Relaxed structures: Nb6IrNi

In Nb6IrNi, every Nb atom was replaced by V or W. Each began in the structure of Nb6IrNi, and the atoms and the lattice relaxed within its symmetry.

Nb6IrNi (Pm-3), relaxed in rev-vdW-DF2 (VASP):
{"group": "Pm-3", "cell": {"a": 5.121}, "sites": [["Ir", "1b", 0.5, 0.5, 0.5], ["Nb", "6f", 0, 0.5, 0.2496], ["Ni", "1a", 0, 0, 0]]}

Nb6IrNi (Pm-3), relaxed in SCAN (VASP):
{"group": "Pm-3", "cell": {"a": 5.114}, "sites": [["Ir", "1b", 0.5, 0.5, 0.5], ["Nb", "6f", 0, 0.5, 0.25], ["Ni", "1a", 0, 0, 0]]}

Nb6IrNi (Pm-3), relaxed in OFR2 (VASP):
{"group": "Pm-3", "cell": {"a": 5.083}, "sites": [["Ir", "1b", 0.5, 0.5, 0.5], ["Nb", "6f", 0, 0.5, 0.2496], ["Ni", "1a", 0, 0, 0]]}

Nb6IrNi (Pm-3), relaxed in HSE06 (our DFT code):
{"group": "Pm-3", "cell": {"a": 5.089}, "sites": [["Ir", "1b", 0.5, 0.5, 0.5], ["Nb", "6f", 0, 0.5, 0.2498], ["Ni", "1a", 0, 0, 0]]}

Nb6IrNi (Pm-3), relaxed in LDA (SIESTA):
{"group": "Pm-3", "cell": {"a": 5.041}, "sites": [["Ir", "1b", 0.5, 0.5, 0.5], ["Nb", "6f", 0, 0.5, 0.2495], ["Ni", "1a", 0, 0, 0]]}

V6IrNi (Pm-3), relaxed in rev-vdW-DF2 (VASP):
{"group": "Pm-3", "cell": {"a": 4.704}, "sites": [["Ir", "1b", 0.5, 0.5, 0.5], ["Ni", "1a", 0, 0, 0], ["V", "6f", 0, 0.5, 0.2464]]}

V6IrNi (Pm-3), relaxed in SCAN (VASP):
{"group": "Pm-3", "cell": {"a": 4.687}, "sites": [["Ir", "1b", 0.5, 0.5, 0.5], ["Ni", "1a", 0, 0, 0], ["V", "6f", 0, 0.5, 0.2474]]}

V6IrNi (Pm-3), relaxed in OFR2 (VASP):
{"group": "Pm-3", "cell": {"a": 4.686}, "sites": [["Ir", "1b", 0.5, 0.5, 0.5], ["Ni", "1a", 0, 0, 0], ["V", "6f", 0, 0.5, 0.2467]]}

V6IrNi (Pm-3), relaxed in LDA (SIESTA):
{"group": "Pm-3", "cell": {"a": 4.635}, "sites": [["Ir", "1b", 0.5, 0.5, 0.5], ["Ni", "1a", 0, 0, 0], ["V", "6f", 0, 0.5, 0.2457]]}

W6IrNi (Pm-3), relaxed in PBEsol (our DFT code):
{"group": "Pm-3", "cell": {"a": 4.927}, "sites": [["Ir", "1b", 0.5, 0.5, 0.5], ["Ni", "1a", 0, 0, 0], ["W", "6f", 0, 0.5, 0.249]]}

W6IrNi (Pm-3), relaxed in rev-vdW-DF2 (VASP):
{"group": "Pm-3", "cell": {"a": 4.941}, "sites": [["Ir", "1b", 0.5, 0.5, 0.5], ["Ni", "1a", 0, 0, 0], ["W", "6f", 0, 0.5, 0.2486]]}

W6IrNi (Pm-3), relaxed in SCAN (VASP):
{"group": "Pm-3", "cell": {"a": 4.894}, "sites": [["Ir", "1b", 0.5, 0.5, 0.5], ["Ni", "1a", 0, 0, 0], ["W", "6f", 0, 0.5, 0.2497]]}

W6IrNi (Pm-3), relaxed in OFR2 (VASP):
{"group": "Pm-3", "cell": {"a": 4.935}, "sites": [["Ir", "1b", 0.5, 0.5, 0.5], ["Ni", "1a", 0, 0, 0], ["W", "6f", 0, 0.5, 0.2489]]}

W6IrNi (Pm-3), relaxed in HSE06 (our DFT code):
{"group": "Pm-3", "cell": {"a": 4.934}, "sites": [["Ir", "1b", 0.5, 0.5, 0.5], ["Ni", "1a", 0, 0, 0], ["W", "6f", 0, 0.5, 0.2492]]}

W6IrNi (Pm-3), relaxed in LDA (SIESTA):
{"group": "Pm-3", "cell": {"a": 4.899}, "sites": [["Ir", "1b", 0.5, 0.5, 0.5], ["Ni", "1a", 0, 0, 0], ["W", "6f", 0, 0.5, 0.2486]]}

W6IrNi (Pm-3), held on the lattice of Nb6IrNi, relaxed in r2SCAN (our DFT code):
{"group": "Pm-3", "cell": {"a": 5.111}, "sites": [["Ir", "1b", 0.5, 0.5, 0.5], ["Ni", "1a", 0, 0, 0], ["W", "6f", 0, 0.5, 0.2502]]}

W6IrNi (Pm-3), held on the lattice of Nb6IrNi, relaxed in PBEsol (our DFT code):
{"group": "Pm-3", "cell": {"a": 5.073}, "sites": [["Ir", "1b", 0.5, 0.5, 0.5], ["Ni", "1a", 0, 0, 0], ["W", "6f", 0, 0.5, 0.2498]]}

W6IrNi (Pm-3), held on the lattice of Nb6IrNi, relaxed in rev-vdW-DF2 (VASP):
{"group": "Pm-3", "cell": {"a": 5.121}, "sites": [["Ir", "1b", 0.5, 0.5, 0.5], ["Ni", "1a", 0, 0, 0], ["W", "6f", 0, 0.5, 0.2499]]}

W6IrNi (Pm-3), held on the lattice of Nb6IrNi, relaxed in SCAN (VASP):
{"group": "Pm-3", "cell": {"a": 5.114}, "sites": [["Ir", "1b", 0.5, 0.5, 0.5], ["Ni", "1a", 0, 0, 0], ["W", "6f", 0, 0.5, 0.2525]]}

W6IrNi (Pm-3), held on the lattice of Nb6IrNi, relaxed in OFR2 (VASP):
{"group": "Pm-3", "cell": {"a": 5.083}, "sites": [["Ir", "1b", 0.5, 0.5, 0.5], ["Ni", "1a", 0, 0, 0], ["W", "6f", 0, 0.5, 0.2497]]}

W6IrNi (Pm-3), held on the lattice of Nb6IrNi, relaxed in HSE06 (our DFT code):
{"group": "Pm-3", "cell": {"a": 5.089}, "sites": [["Ir", "1b", 0.5, 0.5, 0.5], ["Ni", "1a", 0, 0, 0], ["W", "6f", 0, 0.5, 0.2511]]}

W6IrNi (Pm-3), held on the lattice of Nb6IrNi, relaxed in LDA (SIESTA):
{"group": "Pm-3", "cell": {"a": 5.041}, "sites": [["Ir", "1b", 0.5, 0.5, 0.5], ["Ni", "1a", 0, 0, 0], ["W", "6f", 0, 0.5, 0.2493]]}
